Relaxed structures from a DFT study of cyclo[C(CHCH2)CHCHCHCH] adsorbed on Rh(111)

They can include metastable forms and reference structures, such as a clean host or a free molecule. Learned potentials proposed many of the starting structures, and made any amorphous part.

A slab (C7H7Rh64), relaxed in rev-vdW-DF2 with the first 32 atoms held:
78
Lattice="10.7803 0 0 -5.3901 9.336 0 0 0 22.5" pbc="T T F"
Rh 0 1.556 6
Rh 2.695 1.556 6
Rh 5.39 1.556 6
Rh 8.085 1.556 6
Rh -1.347 3.89 6
Rh 1.347 3.89 6
Rh 4.043 3.89 6
Rh 6.738 3.89 6
Rh -2.695 6.224 6
Rh 0 6.224 6
Rh 2.695 6.224 6
Rh 5.39 6.224 6
Rh -4.043 8.558 6
Rh -1.348 8.558 6
Rh 1.348 8.558 6
Rh 4.043 8.558 6
Rh 1.347 0.778 8.2
Rh 4.043 0.778 8.2
Rh 6.738 0.778 8.2
Rh 9.433 0.778 8.2
Rh 0 3.112 8.2
Rh 2.695 3.112 8.2
Rh 5.39 3.112 8.2
Rh 8.085 3.112 8.2
Rh -1.347 5.446 8.2
Rh 1.347 5.446 8.2
Rh 4.043 5.446 8.2
Rh 6.738 5.446 8.2
Rh -2.695 7.78 8.2
Rh 0 7.78 8.2
Rh 2.695 7.78 8.2
Rh 5.39 7.78 8.2
Rh 2.691 0.005 10.357
Rh 5.387 0.027 10.384
Rh 8.077 0.006 10.359
Rh 1.353 2.337 10.361
Rh 4.053 2.344 10.397
Rh 6.717 2.345 10.398
Rh 9.415 2.338 10.358
Rh -0.008 4.669 10.359
Rh 2.704 4.666 10.366
Rh 5.384 4.668 10.376
Rh 8.057 4.662 10.379
Rh -1.362 7.007 10.366
Rh 1.351 7.003 10.359
Rh 4.054 6.993 10.381
Rh 6.72 6.994 10.379
Rh 5.384 9.335 10.358
Rh 8.112 1.545 12.521
Rh -0.01 1.565 12.523
Rh 2.65 1.559 12.52
Rh -1.333 3.89 12.521
Rh 1.321 3.897 12.524
Rh -2.67 6.248 12.514
Rh -0.006 6.227 12.523
Rh 2.653 6.252 12.514
Rh -1.36 8.547 12.515
Rh 1.353 8.547 12.52
Rh -4.056 8.581 12.52
Rh 4.036 8.58 12.525
Rh 3.996 3.916 12.572
Rh 6.755 3.912 12.623
Rh 5.381 1.502 12.737
Rh 5.383 6.254 12.71
C 4.414 4.229 14.616
C 5.716 3.529 14.651
C 6.774 4.511 14.703
C 4.721 5.67 14.713
C 6.147 5.843 14.745
C 4.782 1.185 14.792
C 5.878 2.091 14.763
H 3.768 1.557 14.971
H 6.875 1.736 15.047
H 4.959 0.167 15.148
H 7.768 4.316 15.113
H 4.009 6.391 15.117
H 3.556 3.82 15.161
H 6.654 6.718 15.152

A slab (C7H7Rh64), relaxed in rev-vdW-DF2 with the first 32 atoms held:
78
Lattice="10.7803 0 0 -5.3901 9.336 0 0 0 22.5" pbc="T T F"
Rh 0 1.556 6
Rh 2.695 1.556 6
Rh 5.39 1.556 6
Rh 8.085 1.556 6
Rh -1.347 3.89 6
Rh 1.347 3.89 6
Rh 4.043 3.89 6
Rh 6.738 3.89 6
Rh -2.695 6.224 6
Rh 0 6.224 6
Rh 2.695 6.224 6
Rh 5.39 6.224 6
Rh -4.043 8.558 6
Rh -1.348 8.558 6
Rh 1.348 8.558 6
Rh 4.043 8.558 6
Rh 1.347 0.778 8.2
Rh 4.043 0.778 8.2
Rh 6.738 0.778 8.2
Rh 9.433 0.778 8.2
Rh 0 3.112 8.2
Rh 2.695 3.112 8.2
Rh 5.39 3.112 8.2
Rh 8.085 3.112 8.2
Rh -1.347 5.446 8.2
Rh 1.347 5.446 8.2
Rh 4.043 5.446 8.2
Rh 6.738 5.446 8.2
Rh -2.695 7.78 8.2
Rh 0 7.78 8.2
Rh 2.695 7.78 8.2
Rh 5.39 7.78 8.2
Rh 2.69 0.003 10.377
Rh -1.346 2.332 10.357
Rh 1.355 2.325 10.375
Rh 4.027 2.332 10.379
Rh 6.713 2.34 10.36
Rh -2.704 4.684 10.359
Rh -0.002 4.671 10.364
Rh 2.696 4.669 10.362
Rh 5.381 4.695 10.397
Rh -1.362 7.017 10.374
Rh 1.346 7.006 10.362
Rh 4.054 7.001 10.383
Rh 6.731 7.009 10.377
Rh -5.384 9.329 10.363
Rh -0.029 9.33 10.387
Rh 2.688 9.334 10.358
Rh -0.052 1.587 12.511
Rh 5.401 1.573 12.518
Rh 8.064 1.569 12.522
Rh -1.354 3.885 12.522
Rh 1.339 3.903 12.529
Rh 4.027 3.9 12.531
Rh 6.738 3.879 12.524
Rh -2.671 6.18 12.5
Rh 0.014 6.215 12.517
Rh 2.68 6.223 12.527
Rh 1.345 8.558 12.53
Rh 3.988 8.586 12.508
Rh -4.08 8.593 12.587
Rh 2.679 1.578 12.655
Rh -1.338 8.555 12.696
Rh 5.392 6.232 12.78
C -3.59 7.915 14.602
C -4.021 9.3 14.634
C 2.558 0.843 14.666
C 6.386 6.696 14.738
C -2.106 7.917 14.659
C -1.66 9.282 14.726
C 4.967 6.666 14.838
H 0.393 0.293 14.998
H 4.411 7.603 14.961
H 6.941 5.809 15.061
H -1.547 7.067 15.057
H 4.678 0.258 15.166
H 2.541 1.765 15.258
H 4.494 5.799 15.303
